Relaxed structures: Pnma Na2S5(110) on F-43m GaAs(110)

1 cell of Na2S5(110) on 4 of GaAs(110), with [001] along [001]; the film is strained by −1.6% and −1.7% in the plane and +1.5% along its normal. The learned potential PET-MAD placed the film on the substrate, for up to three pairs of terminations. DFT then relaxed up to 6 Å on each side of the interface, with the rest of the substrate held and the rest of the film rigid, and the same atoms of each slab alone.

The interface (48 As, 48 Ga, 24 Na and 60 S atoms), relaxed in r2SCAN+rVV10:
180
Lattice="0 5.6497 0 -15.9798 0 0 0 0 60.48" pbc="T T F"
As -11.993 1.229 7.832
As -7.998 1.229 7.832
As -4.003 1.229 7.832
As -0.008 1.229 7.832
Ga -13.99 2.421 8.501
Ga -9.995 2.421 8.501
Ga -6 2.421 8.501
Ga -2.005 2.421 8.501
Ga -11.986 0.015 9.985
Ga -7.991 0.015 9.985
Ga -3.996 0.015 9.985
Ga -0.001 0.015 9.985
As -13.985 4.246 10.085
As -9.99 4.246 10.085
As -5.995 4.246 10.085
As -2 4.246 10.085
As -11.986 1.387 12.051
As -7.991 1.387 12.051
As -3.996 1.387 12.051
As -0.001 1.387 12.051
Ga -13.982 2.811 12.082
Ga -9.988 2.811 12.082
Ga -5.992 2.811 12.082
Ga -1.998 2.811 12.082
Ga -11.985 0 14.064
Ga -7.99 0 14.064
Ga -3.995 0 14.064
Ga 0 0 14.064
As -13.982 4.237 14.064
As -9.987 4.237 14.064
As -5.992 4.237 14.064
As -1.998 4.237 14.064
As -11.985 1.412 16.061
As -7.99 1.412 16.061
As -3.995 1.412 16.061
As 0 1.412 16.061
Ga -13.982 2.825 16.061
Ga -9.987 2.825 16.061
Ga -5.992 2.825 16.061
Ga -1.998 2.825 16.061
Ga -11.985 0 18.059
Ga -7.99 0 18.059
Ga -3.995 0 18.059
Ga 0 0 18.059
As -13.982 4.237 18.059
As -9.987 4.237 18.059
As -5.992 4.237 18.059
As -1.998 4.237 18.059
As -11.985 1.412 20.057
As -7.99 1.412 20.057
As -3.995 1.412 20.057
As 0 1.412 20.057
Ga -13.982 2.825 20.057
Ga -9.987 2.825 20.057
Ga -5.992 2.825 20.057
Ga -1.998 2.825 20.057
Ga -11.985 0 22.054
Ga -7.99 0 22.054
Ga -3.995 0 22.054
Ga 0 0 22.054
As -13.982 4.237 22.054
As -9.987 4.237 22.054
As -5.992 4.237 22.054
As -1.998 4.237 22.054
As -11.985 1.412 24.051
As -7.99 1.412 24.051
As -3.995 1.412 24.051
As 0 1.412 24.051
Ga -13.982 2.825 24.051
Ga -9.987 2.825 24.051
Ga -5.992 2.825 24.051
Ga -1.998 2.825 24.051
As -9.962 4.26 25.991
Ga -12.023 5.604 25.994
Ga -3.973 5.638 26.044
Ga -7.928 0.004 26.078
Ga -0.027 0.017 26.066
As -14.021 4.222 26.071
As -5.969 4.201 26.074
As -1.992 4.206 26.081
Ga -9.917 2.69 27.842
As -12.034 1.471 27.932
As -3.97 1.409 28.046
As -0.023 1.402 28.097
Ga -5.973 2.825 28.128
Ga -14.066 2.873 28.138
As -7.929 1.319 28.163
Ga -1.981 2.877 28.18
Ga -12.228 5.329 29.472
Ga -3.966 5.223 29.628
As -10.009 4.269 29.683
Ga -0.071 5.556 30.046
Ga -7.796 5.423 30.184
As -5.888 3.935 30.297
As -14.046 4.096 30.307
As -1.99 4.066 30.328
S -9.706 2.472 31.128
S -0.124 1.424 31.906
Na -10.738 5.376 32.168
S -8.16 0.307 32.316
S -12.543 1.674 32.809
S -10.699 2.743 32.89
Na -14.207 3.803 33.372
Na -5.897 0.955 33.474
S -0.088 0.246 33.586
S -1.965 4.984 33.934
S -12.35 0.195 34.248
S -7.597 3.204 34.696
S -3.808 2.004 34.812
Na -9.346 5.502 34.885
S -2.855 0.334 35.514
Na -1.153 2.624 35.505
S -6.644 4.805 35.598
S -14.412 2.908 36.087
S -8.702 2.256 36.168
S -10.567 3.176 36.257
Na -12.405 1.047 36.921
Na -4.371 3.88 36.886
S -14.201 4.457 37.443
S -10.415 4.77 37.559
S -0.028 5.456 37.632
S -5.868 1.718 38.114
S -2.112 2.879 38.176
Na -7.688 5.063 38.207
S -4.957 0.082 38.973
Na -15.306 2.248 38.956
S -1.173 4.473 39.064
S -8.861 1.65 39.638
S -12.616 1.962 39.585
S -7.025 2.627 39.564
Na -2.666 1.041 40.286
Na -10.656 3.858 40.278
S -12.446 0.41 40.922
S -8.698 0.108 40.987
S -14.288 5.086 41.014
S -4.17 3.251 41.49
S -0.371 1.983 41.596
Na -6.007 5.477 41.615
Na -13.609 2.652 42.359
S -3.215 4.836 42.38
S -15.433 0.357 42.462
S -5.296 2.268 42.934
S -10.879 2.962 42.998
S -7.147 3.179 43.064
Na -8.922 1.035 43.686
Na -0.932 3.86 43.685
S -10.694 4.533 44.32
S -6.948 4.77 44.363
S -12.54 5.456 44.437
S -2.4 1.718 44.919
S -14.624 2.879 44.981
Na -4.22 5.063 45.011
S -1.489 0.082 45.778
Na -11.838 2.248 45.761
S -13.685 4.473 45.869
S -5.394 1.65 46.443
S -9.148 1.962 46.39
S -3.557 2.627 46.369
Na -15.217 1.033 47.062
Na -7.189 3.84 47.075
S -5.185 0.041 47.705
S -8.979 0.386 47.709
S -10.823 5.074 47.803
S -12.917 1.948 48.353
S -0.705 3.212 48.381
Na -2.495 5.497 48.546
Na -10.202 2.634 49.141
S -12.001 0.339 49.248
S -15.758 4.866 49.159
S -1.864 2.318 49.859
S -7.491 3.028 49.908
S -3.76 3.21 49.867
Na -5.531 1.007 50.243
Na -13.602 3.761 50.328
S -3.779 4.74 51.197
S -7.369 4.587 51.264
S -9.256 5.528 51.255
S -11.388 2.976 51.781
Na -8.796 2.418 52.338
S -10.543 4.646 52.635

The strained slab of Pnma Na2S5(110) alone (24 Na and 60 S atoms), relaxed in r2SCAN+rVV10:
84
Lattice="0 5.6497 0 -15.9798 0 0 0 0 34.56" pbc="T T F"
S -9.108 1.821 6.605
Na -10.846 5.222 6.865
S -8.252 0.159 7.477
S -12.246 1.783 7.984
S -10.365 2.72 7.982
S -15.826 1.926 8.05
Na -5.993 0.928 8.914
Na -14.127 3.856 9.019
S -12.119 0.202 9.321
S -15.853 0.426 9.434
S -1.745 5.146 9.418
S -7.615 3.171 10.004
S -3.855 2.062 10.08
Na -9.411 5.464 10.104
Na -1.117 2.691 10.718
S -2.914 0.411 10.874
S -6.694 4.78 10.905
S -8.78 2.238 11.438
S -10.623 3.198 11.514
S -14.382 2.91 11.579
Na -12.417 1.022 12.175
Na -4.369 3.886 12.176
S -14.206 4.527 12.857
S -10.47 4.758 12.856
S -0.082 5.444 12.929
S -5.922 1.705 13.412
S -2.167 2.867 13.474
Na -7.742 5.05 13.504
S -5.011 0.069 14.271
Na -15.36 2.236 14.253
S -1.227 4.46 14.361
S -8.916 1.638 14.936
S -12.67 1.949 14.882
S -7.079 2.614 14.861
Na -2.72 1.029 15.583
Na -10.71 3.845 15.575
S -12.5 0.397 16.22
S -8.753 0.096 16.284
S -14.343 5.073 16.312
S -4.224 3.238 16.788
S -0.425 1.97 16.894
Na -6.061 5.465 16.913
Na -13.664 2.639 17.657
S -3.269 4.823 17.677
S -15.487 0.344 17.759
S -5.351 2.256 18.231
S -10.933 2.949 18.296
S -7.201 3.167 18.361
Na -8.976 1.022 18.984
Na -0.987 3.847 18.983
S -10.749 4.521 19.618
S -7.002 4.758 19.661
S -12.595 5.444 19.734
S -2.454 1.705 20.217
S -14.679 2.867 20.279
Na -4.274 5.05 20.309
S -1.544 0.069 21.076
Na -11.893 2.236 21.058
S -13.739 4.46 21.166
S -5.448 1.638 21.74
S -9.202 1.949 21.687
S -3.611 2.614 21.666
Na -15.271 1.02 22.359
Na -7.243 3.827 22.372
S -5.24 0.028 23.003
S -9.034 0.374 23.007
S -10.877 5.061 23.1
S -12.972 1.936 23.651
S -0.759 3.199 23.678
Na -2.549 5.484 23.843
Na -10.256 2.622 24.439
S -12.056 0.326 24.545
S -15.813 4.853 24.456
S -1.919 2.306 25.156
S -7.546 3.016 25.205
S -3.815 3.197 25.165
Na -5.585 0.994 25.541
Na -13.657 3.748 25.625
S -3.834 4.727 26.494
S -7.424 4.574 26.561
S -9.311 5.516 26.552
S -11.442 2.963 27.079
Na -8.851 2.406 27.635
S -10.598 4.633 27.932
